Relaxed structures: CaPd5AlGa

The Ga and Al atoms of CaPd5AlGa were arranged in different patterns on the sites that they share. All patterns used one cell of 16 atoms with 4 of these sites, and the atoms and the lattice relaxed.

CaPd5AlGa (Fmm2), relaxed in r2SCAN (VASP):
{"group": "Fmm2", "cell": {"a": 5.846, "b": 5.85, "c": 14.805}, "sites": [["Al", "4a", 0, 0, 0.7475], ["Ca", "4a", 0, 0, 0.0001], ["Ga", "4a", 0, 0, 0.2523], ["Pd", "4a", 0, 0, 0.4999], ["Pd", "8b", 0.25, 0.25, 0.1457], ["Pd", "8b", 0.25, 0.25, 0.3544]]}

CaPd5AlGa (Fmm2), relaxed in PBEsol (VASP):
{"group": "Fmm2", "cell": {"a": 5.807, "b": 5.811, "c": 14.655}, "sites": [["Al", "4a", 0, 0, 0.7476], ["Ca", "4a", 0, 0, 0.0001], ["Ga", "4a", 0, 0, 0.2522], ["Pd", "4a", 0, 0, 0.4998], ["Pd", "8b", 0.25, 0.25, 0.1445], ["Pd", "8b", 0.25, 0.25, 0.3556]]}

CaPd5AlGa (Cmcm), relaxed in PBEsol (VASP):
{"group": "Cmcm", "cell": {"a": 5.808, "b": 14.639, "c": 5.819}, "sites": [["Al", "4c", 0, 0.4975, 0.25], ["Ca", "4c", 0, 0.2498, 0.75], ["Ga", "4c", 0, 0.0022, 0.25], ["Pd", "4c", 0, 0.2512, 0.25], ["Pd", "16h", 0.2486, 0.3945, 0.5008]]}

CaPd5AlGa (Cmmm), relaxed in PBEsol (VASP):
{"group": "Cmmm", "cell": {"a": 5.814, "b": 14.641, "c": 5.812}, "sites": [["Al", "4j", 0, 0.2478, 0.5], ["Ca", "2a", 0, 0, 0], ["Ca", "2c", 0, 0.5, 0.5], ["Ga", "4i", 0, 0.2525, 0], ["Pd", "2b", 0, 0.5, 0], ["Pd", "2d", 0, 0, 0.5], ["Pd", "16r", 0.2498, 0.3555, 0.2515]]}
